Relaxed surfaces of CoCuGa3 (P-3m1)

Miller indices refer to the conventional cell with roughly a = 4.1 Å, c = 9.8 Å. A slab's termination, or an adsorbate's site, needn't be the most stable one. Unless it was free, the lattice is the bulk crystal's, which may come from another functional.

A (11-20) slab (8 Co, 8 Cu and 24 Ga atoms), relaxed in PBE:
40
Lattice="7.0944 0 0 0 10.0128 0 0 0 20.2839" pbc="T T F"
Ga 0.098 2.747 6.941
Ga 6.997 7.266 6.941
Ga 2.411 0.779 6.989
Ga 4.684 9.234 6.989
Cu 4.739 1.818 7.095
Ga 4.678 4.364 7.055
Ga 2.417 5.649 7.055
Cu 2.356 8.195 7.095
Co 2.405 3.193 7.185
Co 4.689 6.82 7.185
Ga 5.93 0.721 9.047
Ga 1.165 9.292 9.047
Co 5.971 3.172 9.055
Ga 1.194 4.375 9.076
Ga 5.9 5.638 9.076
Co 1.123 6.841 9.055
Cu 1.216 1.769 9.168
Ga 3.568 2.801 9.173
Ga 3.526 7.212 9.173
Cu 5.879 8.244 9.168
Cu 4.763 1.769 11.116
Ga 0.021 2.801 11.111
Ga 7.074 7.212 11.111
Cu 2.332 8.244 11.116
Ga 2.383 0.721 11.237
Co 2.424 3.172 11.229
Ga 4.741 4.375 11.208
Ga 2.353 5.638 11.208
Co 4.671 6.841 11.229
Ga 4.712 9.292 11.237
Co 5.952 3.193 13.099
Co 1.142 6.82 13.099
Cu 1.191 1.818 13.189
Ga 1.131 4.364 13.229
Ga 5.964 5.649 13.229
Cu 5.903 8.195 13.189
Ga 5.958 0.779 13.295
Ga 3.645 2.747 13.343
Ga 3.45 7.266 13.343
Ga 1.137 9.234 13.295

A (11-20) slab with H added as an adsorbate (8 Co, 8 Cu, 24 Ga and 1 H atoms), relaxed in PBE with the first 20 atoms held:
41
Lattice="7.0944 0 0 0 10.0128 0 0 0 20.2839" pbc="T T F"
Ga 2.411 0.779 5.739
Ga 0.098 2.747 5.691
Ga 6.997 7.266 5.691
Ga 4.684 9.234 5.739
Cu 4.739 1.818 5.845
Ga 4.678 4.364 5.805
Ga 2.417 5.649 5.805
Cu 2.356 8.195 5.845
Co 2.405 3.193 5.935
Co 4.689 6.82 5.935
Ga 5.93 0.721 7.797
Co 5.971 3.172 7.805
Ga 1.194 4.375 7.826
Ga 5.9 5.638 7.826
Co 1.123 6.841 7.805
Ga 1.165 9.292 7.797
Cu 1.216 1.769 7.918
Ga 3.568 2.801 7.923
Ga 3.526 7.212 7.923
Cu 5.879 8.244 7.918
Ga 7.082 7.253 9.844
Cu 4.771 1.764 9.854
Ga 0.012 2.818 9.879
Ga 4.719 4.371 9.921
Ga 2.344 5.639 9.94
Cu 2.338 8.245 9.865
Ga 2.373 0.716 9.968
Co 2.426 3.171 9.979
Co 4.682 6.828 9.994
Ga 4.708 9.289 9.982
Co 1.125 6.807 11.837
Cu 1.161 1.816 11.943
Co 5.856 3.204 11.886
Ga 6 5.673 11.921
Cu 5.886 8.196 11.949
Ga 5.941 0.769 12.05
Ga 1.158 4.356 11.973
Ga 1.124 9.224 12.03
Ga 3.602 2.596 12.058
Ga 3.43 7.264 12.084
H 5.244 4.204 12.926

A (11-20) slab with H added as an adsorbate (8 Co, 8 Cu, 24 Ga and 1 H atoms), relaxed in PBE with the first 20 atoms held:
41
Lattice="7.0944 0 0 0 10.0128 0 0 0 20.2839" pbc="T T F"
Ga 2.411 0.779 5.739
Ga 0.098 2.747 5.691
Ga 6.997 7.266 5.691
Ga 4.684 9.234 5.739
Cu 4.739 1.818 5.845
Ga 4.678 4.364 5.805
Ga 2.417 5.649 5.805
Cu 2.356 8.195 5.845
Co 2.405 3.193 5.935
Co 4.689 6.82 5.935
Ga 5.93 0.721 7.797
Co 5.971 3.172 7.805
Ga 1.194 4.375 7.826
Ga 5.9 5.638 7.826
Co 1.123 6.841 7.805
Ga 1.165 9.292 7.797
Cu 1.216 1.769 7.918
Ga 3.568 2.801 7.923
Ga 3.526 7.212 7.923
Cu 5.879 8.244 7.918
Cu 4.761 1.773 9.874
Ga 0.02 2.773 9.852
Ga 2.377 5.654 9.897
Ga 7.067 7.21 9.858
Cu 2.312 8.255 9.869
Ga 4.675 9.272 9.943
Ga 2.372 0.731 10.011
Co 2.408 3.171 10.008
Ga 4.751 4.369 9.979
Co 4.667 6.832 9.981
Co 1.137 6.82 11.839
Co 6.02 3.116 11.904
Ga 1.19 4.4 11.896
Cu 5.887 8.167 11.941
Ga 5.89 0.71 11.99
Cu 1.179 1.8 11.989
Ga 5.983 5.624 12.003
Ga 3.681 2.775 12.105
Ga 3.443 7.24 12.093
Ga 1.135 9.22 12.06
H 0 2.718 13.012
